Relaxed structures: Fm-3m Ar(111) on P42/mnm MgF2(100)

5 cells of Ar(111) on 4 of MgF2(100), with [1-21] along [001]; the film is strained by +0.2% and −4.5% in the plane and +1.9% along its normal. The learned potential PET-MAD placed the film on the substrate, for up to three pairs of terminations. DFT then relaxed up to 6 Å on each side of the interface, with the rest of the substrate held and the rest of the film rigid, and the same atoms of each slab alone.

The interface (Ar35F64Mg32), relaxed in r2SCAN+rVV10:
131
Lattice="-6.0533 0 0 -3.0267 -9.1727 0 0 0 53.76" pbc="T T F"
F -6.054 -7.535 6.641
F -3.028 -7.535 6.641
F -6.054 -2.948 6.641
F -3.028 -2.948 6.641
Mg -7.567 -6.936 7.623
Mg -4.541 -6.936 7.623
Mg -4.541 -2.35 7.623
Mg -1.514 -2.35 7.623
F -6.054 -5.865 8.47
F -3.027 -5.865 8.47
F -6.054 -1.279 8.47
F -3.027 -1.279 8.47
F -7.567 -8.22 9.082
F -4.541 -8.22 9.082
F -4.541 -3.634 9.082
F -1.514 -3.634 9.082
Mg -6.054 -9.17 9.96
Mg -3.027 -9.17 9.96
Mg -6.054 -4.583 9.96
Mg -3.027 -4.583 9.96
F -7.567 -5.513 10.849
F -4.54 -5.513 10.849
F -4.54 -0.927 10.849
F -1.514 -0.927 10.849
F -6.053 -7.798 11.37
F -3.027 -7.798 11.37
F -6.053 -3.212 11.37
F -3.027 -3.212 11.37
Mg -7.567 -6.88 12.27
Mg -4.54 -6.88 12.27
Mg -4.54 -2.293 12.27
Mg -1.513 -2.293 12.27
F -6.053 -5.975 13.175
F -3.027 -5.975 13.175
F -6.053 -1.388 13.175
F -3.027 -1.388 13.175
F -7.567 -8.268 13.659
F -4.54 -8.268 13.659
F -4.54 -3.682 13.659
F -1.513 -3.682 13.659
Mg -6.053 -4.586 14.563
Mg -3.027 -4.586 14.563
Mg -3.027 0 14.563
Mg 0 0 14.563
F -7.567 -5.491 15.468
F -4.54 -5.491 15.468
F -4.54 -0.905 15.468
F -1.513 -0.905 15.468
F -6.053 -7.784 15.952
F -3.027 -7.784 15.952
F -6.053 -3.198 15.952
F -3.027 -3.198 15.952
Mg -7.567 -6.88 16.857
Mg -4.54 -6.88 16.857
Mg -4.54 -2.293 16.857
Mg -1.513 -2.293 16.857
F -6.053 -5.975 17.761
F -3.027 -5.975 17.761
F -6.053 -1.388 17.761
F -3.027 -1.388 17.761
F -7.567 -8.268 18.245
F -4.54 -8.268 18.245
F -4.54 -3.682 18.245
F -1.513 -3.682 18.245
Mg -6.053 -4.586 19.15
Mg -3.027 -4.586 19.15
Mg -3.027 0 19.15
Mg 0 0 19.15
F -7.567 -5.509 20.047
F -4.54 -5.509 20.047
F -4.541 -0.923 20.052
F -1.514 -0.923 20.052
F -6.054 -7.807 20.581
F -3.028 -7.807 20.581
F -6.054 -3.221 20.588
F -3.028 -3.22 20.587
Mg -7.569 -6.873 21.474
Mg -4.541 -6.873 21.475
Mg -4.542 -2.287 21.483
Mg -1.515 -2.287 21.483
F -6.056 -5.918 22.334
F -3.028 -5.917 22.342
F -6.055 -1.334 22.354
F -3.029 -1.334 22.353
F -7.569 -8.154 22.963
F -4.543 -8.154 22.964
F -4.543 -3.566 22.98
F -1.518 -3.567 22.978
Mg -6.059 -4.652 23.807
Mg -3.032 -4.648 23.823
Mg -6.056 -0.048 23.818
Mg -3.03 -0.05 23.817
F -7.567 -5.286 24.768
F -4.552 -5.298 24.758
F -4.543 -0.657 24.788
F -1.516 -0.659 24.787
Ar -3.155 -3.083 26.866
Ar -3.182 -6.91 27.331
Ar -6.187 -1.378 28.015
Ar -6.238 -4.973 28.096
Ar -6.199 -8.643 28.252
Ar -3.446 -4.78 30.567
Ar -3.478 -8.453 31.089
Ar -6.502 -2.991 31.327
Ar -6.491 -6.614 31.367
Ar -3.48 -1.166 31.36
Ar -5.572 -8.468 34.317
Ar -2.545 -6.633 34.317
Ar -5.572 -4.799 34.317
Ar -2.545 -2.964 34.317
Ar -5.572 -1.13 34.317
Ar -7.59 -8.468 37.363
Ar -4.563 -6.633 37.363
Ar -7.59 -4.799 37.363
Ar -4.563 -2.964 37.363
Ar -1.536 -1.13 37.363
Ar -3.554 -8.468 40.41
Ar -6.581 -6.633 40.41
Ar -3.554 -4.799 40.41
Ar -6.581 -2.964 40.41
Ar -3.554 -1.13 40.41
Ar -5.639 -8.467 43.593
Ar -2.612 -6.633 43.593
Ar -5.639 -4.798 43.593
Ar -2.612 -2.964 43.593
Ar -5.639 -1.129 43.593
Ar -7.656 -8.464 46.728
Ar -4.63 -6.629 46.728
Ar -1.603 -4.795 46.728
Ar -4.63 -2.96 46.728
Ar -1.603 -1.126 46.728

The strained slab of Fm-3m Ar(111) alone (Ar35), relaxed in r2SCAN+rVV10:
35
Lattice="-6.0533 0 0 -3.0267 -9.1727 0 0 0 33.6" pbc="T T F"
Ar -3.443 -3.207 6.76
Ar -3.458 -7.045 7.011
Ar -6.475 -1.502 7.825
Ar -6.496 -5.126 7.929
Ar -6.487 -8.76 8.264
Ar -3.486 -4.736 10.119
Ar -3.482 -8.352 10.676
Ar -6.515 -2.971 11.195
Ar -6.511 -6.562 11.399
Ar -3.502 -1.149 11.456
Ar -5.607 -8.482 14.428
Ar -2.581 -6.647 14.428
Ar -5.607 -4.813 14.428
Ar -2.581 -2.978 14.428
Ar -5.607 -1.144 14.428
Ar -7.625 -8.482 17.474
Ar -4.599 -6.647 17.474
Ar -7.625 -4.813 17.474
Ar -4.599 -2.978 17.474
Ar -1.572 -1.144 17.474
Ar -3.59 -8.482 20.521
Ar -6.616 -6.647 20.521
Ar -3.59 -4.813 20.521
Ar -6.616 -2.978 20.521
Ar -3.59 -1.144 20.521
Ar -5.674 -8.482 23.705
Ar -2.647 -6.647 23.705
Ar -5.674 -4.812 23.705
Ar -2.647 -2.978 23.705
Ar -5.674 -1.143 23.705
Ar -7.692 -8.478 26.84
Ar -4.665 -6.643 26.84
Ar -1.639 -4.809 26.84
Ar -4.665 -2.974 26.84
Ar -1.639 -1.14 26.84
